Relaxed structures: P42/mnm TiO2(100) on P-3m1 SrMg2As2(0001)

5 cells of TiO2(100) on 4 of SrMg2As2(0001), with [010] along [11-20]; the film is strained by +3.1% and −4.0% in the plane and +0.9% along its normal. The learned potential PET-MAD placed the film on the substrate, for up to three pairs of terminations. DFT then relaxed up to 6 Å on each side of the interface, with the rest of the substrate held and the rest of the film rigid, and the same atoms of each slab alone.

The interface (24 As, 24 Mg, 80 O, 12 Sr and 40 Ti atoms), relaxed in r2SCAN+rVV10:
180
Lattice="4.402 0 0 0 15.2489 0 0 0 53.76" pbc="T T F"
Mg 2.197 1.274 6.837
Mg 4.398 5.087 6.837
Mg 2.197 8.899 6.837
Mg 4.398 12.711 6.837
As 4.399 2.544 7.423
As 2.198 6.356 7.423
As 4.399 10.168 7.423
As 2.198 13.98 7.423
Sr 0.001 0.004 9.434
Sr 2.202 3.816 9.434
Sr 0.001 7.629 9.434
Sr 2.202 11.441 9.434
As 2.201 1.271 11.353
As 0 5.083 11.353
As 2.201 8.895 11.353
As 0 12.707 11.353
Mg 0 2.542 12.16
Mg 2.201 6.354 12.16
Mg 0 10.166 12.16
Mg 2.201 13.978 12.16
Mg 2.201 1.271 14.058
Mg 0 5.083 14.058
Mg 2.201 8.895 14.058
Mg 0 12.707 14.058
As 0 2.542 14.865
As 2.201 6.354 14.865
As 0 10.166 14.865
As 2.201 13.978 14.865
Sr 0 0 16.803
Sr 2.201 3.812 16.803
Sr 0 7.625 16.803
Sr 2.201 11.437 16.803
As 2.201 1.271 18.742
As 0 5.083 18.742
As 2.201 8.895 18.742
As 0 12.707 18.742
Mg 0 2.542 19.548
Mg 2.201 6.354 19.548
Mg 0 10.166 19.548
Mg 2.201 13.978 19.548
Mg 2.201 1.271 21.447
Mg 0 5.083 21.447
Mg 2.201 8.895 21.447
Mg 0 12.707 21.447
As 4.397 2.534 22.214
As 2.203 13.975 22.231
As 2.204 6.367 22.258
As 4.395 10.159 22.254
Sr 2.165 3.783 24.138
Sr 0.027 0.021 24.162
Sr 2.159 11.431 24.219
Sr 0.029 7.662 24.316
As 4.287 4.99 25.984
As 4.228 12.792 26.033
As 2.374 1.3 26.101
As 2.39 8.954 26.382
Mg 2.066 6.088 26.93
Mg 1.994 14.071 26.863
Mg 0.196 2.493 27.005
Mg 0.222 10.42 27.145
O 1.504 5.415 28.783
O 1.348 14.374 28.764
O 0.953 2.361 28.902
O 1.045 11.295 28.896
O 0.93 8.305 29.099
Ti 1.698 0.749 29.761
Ti 1.73 3.789 29.878
Ti 1.694 9.795 29.853
Ti 1.717 12.842 29.877
Ti 1.73 6.876 29.982
O 2.813 2.259 30.517
O 2.872 8.332 30.607
O 2.846 11.411 30.585
O 2.796 14.45 30.653
O 2.79 5.278 30.773
O 0.549 0.712 31.151
O 0.549 3.803 31.239
O 0.552 12.922 31.231
O 0.552 6.784 31.342
O 0.579 9.882 31.31
Ti 3.977 2.245 32.125
Ti 3.954 11.389 32.146
Ti 3.924 14.449 32.123
Ti 3.928 5.299 32.204
Ti 3.98 8.363 32.178
O 3.122 0.746 32.95
O 3.118 3.716 32.99
O 3.103 6.851 33.015
O 3.089 9.874 32.971
O 3.115 12.92 32.975
O 0.912 2.236 33.533
O 0.918 5.282 33.593
O 0.9 8.353 33.579
O 0.902 11.403 33.567
O 0.922 14.458 33.553
Ti 1.772 0.717 34.46
Ti 1.772 3.767 34.46
Ti 1.772 6.817 34.46
Ti 1.772 9.866 34.46
Ti 1.772 12.916 34.46
O 2.648 2.246 35.35
O 2.648 5.296 35.35
O 2.648 8.345 35.35
O 2.648 11.395 35.35
O 2.648 14.445 35.35
O 0.444 0.725 35.886
O 0.444 3.774 35.886
O 0.444 6.824 35.886
O 0.444 9.874 35.886
O 0.444 12.924 35.886
Ti 3.973 2.243 36.775
Ti 3.973 5.293 36.775
Ti 3.973 8.343 36.775
Ti 3.973 11.393 36.775
Ti 3.973 14.443 36.775
O 3.097 0.715 37.666
O 3.097 3.765 37.666
O 3.097 6.815 37.666
O 3.097 9.865 37.666
O 3.097 12.914 37.666
O 0.898 2.238 38.2
O 0.898 5.288 38.2
O 0.898 8.337 38.2
O 0.898 11.387 38.2
O 0.898 14.437 38.2
Ti 1.772 0.717 39.091
Ti 1.772 3.767 39.091
Ti 1.772 6.817 39.091
Ti 1.772 9.866 39.091
Ti 1.772 12.916 39.091
O 2.648 2.246 39.981
O 2.648 5.296 39.981
O 2.648 8.345 39.981
O 2.648 11.395 39.981
O 2.648 14.445 39.981
O 0.444 0.725 40.517
O 0.444 3.774 40.517
O 0.444 6.824 40.517
O 0.444 9.874 40.517
O 0.444 12.924 40.517
Ti 3.973 2.243 41.406
Ti 3.973 5.293 41.406
Ti 3.973 8.343 41.406
Ti 3.973 11.393 41.406
Ti 3.973 14.443 41.406
O 3.142 0.723 42.293
O 3.142 3.773 42.293
O 3.142 6.822 42.293
O 3.142 9.872 42.293
O 3.142 12.922 42.293
O 0.931 2.248 42.864
O 0.931 5.297 42.864
O 0.931 8.347 42.864
O 0.931 11.397 42.864
O 0.931 14.447 42.864
Ti 1.73 0.722 43.729
Ti 1.73 3.772 43.729
Ti 1.73 6.822 43.729
Ti 1.73 9.872 43.729
Ti 1.73 12.921 43.729
O 2.767 2.246 44.588
O 2.767 5.296 44.588
O 2.767 8.346 44.588
O 2.767 11.395 44.588
O 2.767 14.445 44.588
O 0.664 0.724 45.226
O 0.664 3.774 45.226
O 0.664 6.824 45.226
O 0.664 9.874 45.226
O 0.664 12.924 45.226
Ti 3.876 2.239 46.013
Ti 3.876 5.289 46.013
Ti 3.876 8.338 46.013
Ti 3.876 11.388 46.013
Ti 3.876 14.438 46.013
O 3.348 0.719 46.932
O 3.348 3.769 46.932
O 3.348 6.819 46.932
O 3.348 9.869 46.932
O 3.348 12.918 46.932

The strained slab of P42/mnm TiO2(100) alone (80 O and 40 Ti atoms), relaxed in r2SCAN+rVV10:
120
Lattice="4.402 0 0 0 15.2489 0 0 0 32" pbc="T T F"
O 1.118 2.256 7.005
O 1.119 5.306 7.004
O 1.118 8.355 7.004
O 1.118 11.405 7.004
O 1.118 14.455 7.004
Ti 1.646 0.73 7.921
Ti 1.646 3.78 7.921
Ti 1.646 6.83 7.921
Ti 1.646 9.88 7.921
Ti 1.646 12.929 7.921
O 2.829 2.257 8.713
O 2.83 5.307 8.713
O 2.829 8.356 8.713
O 2.829 11.406 8.713
O 2.83 14.456 8.713
O 0.54 0.731 9.356
O 0.54 3.781 9.356
O 0.54 6.831 9.356
O 0.54 9.881 9.356
O 0.54 12.931 9.356
Ti 3.908 2.258 10.203
Ti 3.91 5.308 10.201
Ti 3.909 8.357 10.203
Ti 3.909 11.408 10.203
Ti 3.91 14.457 10.202
O 3.094 0.732 11.069
O 3.094 3.782 11.069
O 3.094 6.831 11.069
O 3.094 9.881 11.069
O 3.094 12.931 11.069
O 0.897 2.257 11.649
O 0.897 5.307 11.649
O 0.897 8.357 11.649
O 0.897 11.406 11.649
O 0.897 14.456 11.649
Ti 1.744 0.727 12.526
Ti 1.744 3.777 12.526
Ti 1.744 6.827 12.526
Ti 1.744 9.877 12.526
Ti 1.744 12.927 12.526
O 2.62 2.256 13.416
O 2.62 5.306 13.416
O 2.62 8.356 13.416
O 2.62 11.406 13.416
O 2.62 14.455 13.416
O 0.417 0.735 13.952
O 0.417 3.785 13.952
O 0.417 6.835 13.952
O 0.417 9.884 13.952
O 0.417 12.934 13.952
Ti 3.946 2.254 14.841
Ti 3.946 5.303 14.841
Ti 3.946 8.353 14.841
Ti 3.946 11.403 14.841
Ti 3.946 14.453 14.841
O 3.07 0.725 15.733
O 3.07 3.775 15.733
O 3.07 6.825 15.733
O 3.07 9.875 15.733
O 3.07 12.925 15.733
O 0.87 2.248 16.267
O 0.87 5.298 16.267
O 0.87 8.348 16.267
O 0.87 11.398 16.267
O 0.87 14.447 16.267
Ti 1.744 0.727 17.157
Ti 1.744 3.777 17.157
Ti 1.744 6.827 17.157
Ti 1.744 9.877 17.157
Ti 1.744 12.927 17.157
O 2.62 2.256 18.047
O 2.62 5.306 18.047
O 2.62 8.356 18.047
O 2.62 11.406 18.047
O 2.62 14.455 18.047
O 0.417 0.735 18.583
O 0.417 3.785 18.583
O 0.417 6.835 18.583
O 0.417 9.884 18.583
O 0.417 12.934 18.583
Ti 3.946 2.254 19.472
Ti 3.946 5.303 19.472
Ti 3.946 8.353 19.472
Ti 3.946 11.403 19.472
Ti 3.946 14.453 19.472
O 3.114 0.733 20.36
O 3.114 3.783 20.36
O 3.114 6.833 20.36
O 3.114 9.883 20.36
O 3.114 12.932 20.36
O 0.903 2.258 20.93
O 0.903 5.308 20.93
O 0.903 8.357 20.93
O 0.903 11.407 20.93
O 0.903 14.457 20.93
Ti 1.703 0.733 21.796
Ti 1.703 3.782 21.796
Ti 1.703 6.832 21.796
Ti 1.703 9.882 21.796
Ti 1.703 12.932 21.796
O 2.74 2.256 22.654
O 2.74 5.306 22.654
O 2.74 8.356 22.654
O 2.74 11.406 22.654
O 2.74 14.456 22.654
O 0.636 0.735 23.292
O 0.636 3.784 23.292
O 0.636 6.834 23.292
O 0.636 9.884 23.292
O 0.636 12.934 23.292
Ti 3.849 2.249 24.079
Ti 3.849 5.299 24.079
Ti 3.849 8.349 24.079
Ti 3.849 11.399 24.079
Ti 3.849 14.448 24.079
O 3.321 0.73 24.998
O 3.321 3.779 24.998
O 3.321 6.829 24.998
O 3.321 9.879 24.998
O 3.321 12.929 24.998
